Relaxed structures: Fm-3m CoSi2(111) on Fm-3m VH2(111)

4 cells of CoSi2(111) on 7 of VH2(111), with [01-1] along [2-31]; the film is strained by +4.2% and +4.2% in the plane and −2.3% along its normal. The learned potential PET-MAD placed the film on the substrate, for up to three pairs of terminations. DFT then relaxed up to 6 Å on each side of the interface, with the rest of the substrate held and the rest of the film rigid, and the same atoms of each slab alone.

The interface (16 Co, 56 H, 32 Si and 28 V atoms), relaxed in r2SCAN+rVV10:
132
Lattice="-1.4785 7.6824 0 -5.9139 -5.1216 0 0 0 33.6" pbc="T T F"
H -5.914 -3.425 6.754
H -4.435 -0.864 6.754
H -1.478 -0.864 6.754
H -5.914 1.697 6.754
H -2.957 1.697 6.754
H -4.435 4.258 6.754
H -1.478 4.258 6.754
V -4.434 -2.569 7.522
V -5.913 -0.009 7.522
V -2.956 -0.008 7.522
V -4.434 2.552 7.522
V -1.477 2.552 7.522
V -2.956 5.113 7.522
V -1.477 7.674 7.522
H -5.915 -1.716 8.048
H -2.958 -1.716 8.048
H -4.437 0.845 8.048
H -1.48 0.845 8.048
H -5.915 3.406 8.048
H -2.958 3.406 8.048
H -1.48 5.967 8.048
H -4.437 -2.563 9.262
H -5.916 -0.002 9.262
H -2.959 -0.002 9.262
H -0.002 -0.002 9.262
H -4.437 2.558 9.262
H -1.48 2.558 9.262
H -2.959 5.119 9.262
V -5.916 -1.708 9.87
V -2.959 -1.708 9.87
V -4.438 0.853 9.87
V -1.481 0.852 9.87
V -5.916 3.413 9.87
V -2.959 3.413 9.87
V -1.481 5.974 9.87
H -5.916 -3.417 10.462
H -4.438 -0.856 10.462
H -1.481 -0.856 10.462
H -5.916 1.705 10.462
H -2.959 1.705 10.462
H -4.438 4.265 10.462
H -1.481 4.265 10.462
H -5.913 -1.718 11.672
H -2.954 -1.709 11.676
H -4.436 0.846 11.675
H -1.473 0.828 11.673
H -5.902 3.401 11.672
H -2.939 3.412 11.678
H -1.465 5.967 11.689
V -5.907 -3.435 12.267
V -4.441 -0.859 12.274
V -1.467 -0.881 12.296
V -5.898 1.697 12.289
V -2.953 1.694 12.259
V -4.415 4.265 12.266
V -1.46 4.271 12.295
H -4.423 -2.576 12.816
H -2.956 -0.013 12.827
H -4.426 2.557 12.844
H -1.47 2.56 12.803
H -5.899 -0.008 12.934
H -7.383 2.524 12.876
H -2.932 5.102 12.924
H -3.006 1.724 14.043
H -4.408 4.283 14.034
H -5.882 -3.443 14.071
H -1.432 -0.923 14.09
H -4.367 -0.84 14.058
H -5.949 1.633 14.1
H -1.444 4.214 14.111
V -4.399 -2.532 14.607
V -2.866 0.031 14.606
V -1.485 2.466 14.589
V -4.543 2.591 14.624
V -1.479 7.662 14.706
V -5.828 -0.098 14.774
V -2.941 5.042 14.815
H -4.362 0.874 15.048
H -2.924 -1.671 15.228
H -2.978 3.284 15.212
H -1.431 5.907 15.209
H -5.992 3.468 15.267
H -5.865 -1.852 15.375
H -1.476 0.885 15.452
Si -4.205 0.501 16.791
Si -4.921 4.374 16.785
Si -1.378 3.231 16.888
Si -2.112 6.773 16.88
Co -1.98 0.975 17.159
Co -5.745 2.166 17.209
Co -5.021 -1.575 17.303
Co -2.836 4.803 17.561
Si -5.701 -3.734 18.047
Si -2.81 -1.16 18.121
Si -6.476 0.095 18.127
Si -3.552 2.629 18.074
Si -4.98 -1.612 19.631
Si -2.008 0.951 19.566
Si -5.721 2.214 19.588
Si -2.756 4.79 19.774
Co -5.709 -3.764 20.309
Co -3.512 2.62 20.332
Co -2.763 -1.16 20.361
Co -6.436 0.085 20.372
Si -4.243 0.514 21.031
Si -1.278 3.05 21.025
Si -4.985 4.348 21.027
Si -2.011 6.927 21.028
Si -5.719 -3.749 22.643
Si -2.762 -1.188 22.643
Si -6.458 0.093 22.643
Si -3.501 2.653 22.643
Co -4.242 0.515 23.33
Co -1.285 3.075 23.33
Co -4.981 4.356 23.33
Co -2.025 6.917 23.33
Si -4.98 -1.614 24.035
Si -2.023 0.946 24.035
Si -5.719 2.227 24.035
Si -2.762 4.788 24.035
Si -4.232 0.526 25.639
Si -1.275 3.087 25.639
Si -4.971 4.368 25.639
Si -2.014 6.928 25.639
Co -4.969 -1.609 26.313
Co -2.013 0.952 26.313
Co -5.709 2.232 26.313
Co -2.752 4.793 26.313
Si -5.713 -3.741 26.887
Si -2.756 -1.18 26.887
Si -6.452 0.1 26.887
Si -3.495 2.661 26.887

The strained slab of Fm-3m CoSi2(111) alone (16 Co and 32 Si atoms), relaxed in r2SCAN+rVV10:
48
Lattice="-1.4785 7.6824 0 -5.9139 -5.1216 0 0 0 24" pbc="T T F"
Si -4.187 0.477 6.998
Si -1.23 3.038 6.998
Si -4.926 4.318 6.998
Si -1.969 6.879 6.998
Co -4.925 -1.653 7.56
Co -1.968 0.907 7.56
Co -5.664 2.188 7.56
Co -2.707 4.749 7.56
Si -5.665 -3.789 8.211
Si -2.708 -1.228 8.211
Si -6.404 0.052 8.211
Si -3.447 2.613 8.211
Si -4.923 -1.647 9.82
Si -1.966 0.913 9.82
Si -5.662 2.194 9.82
Si -2.705 4.755 9.82
Co -5.664 -3.786 10.515
Co -2.707 -1.225 10.515
Co -6.403 0.055 10.515
Co -3.446 2.616 10.515
Si -4.186 0.479 11.174
Si -1.229 3.04 11.174
Si -4.926 4.321 11.174
Si -1.969 6.881 11.174
Si -5.668 -3.794 12.802
Si -2.711 -1.234 12.802
Si -6.407 0.047 12.802
Si -3.45 2.607 12.802
Co -4.192 0.469 13.489
Co -1.235 3.03 13.489
Co -4.931 4.31 13.489
Co -1.974 6.871 13.489
Si -4.929 -1.66 14.194
Si -1.973 0.901 14.194
Si -5.669 2.181 14.194
Si -2.712 4.742 14.194
Si -4.182 0.481 15.798
Si -1.225 3.041 15.798
Si -4.921 4.322 15.798
Si -1.964 6.883 15.798
Co -4.919 -1.655 16.472
Co -1.962 0.906 16.472
Co -5.658 2.186 16.472
Co -2.701 4.747 16.472
Si -5.662 -3.787 17.046
Si -2.706 -1.226 17.046
Si -6.402 0.054 17.046
Si -3.445 2.615 17.046
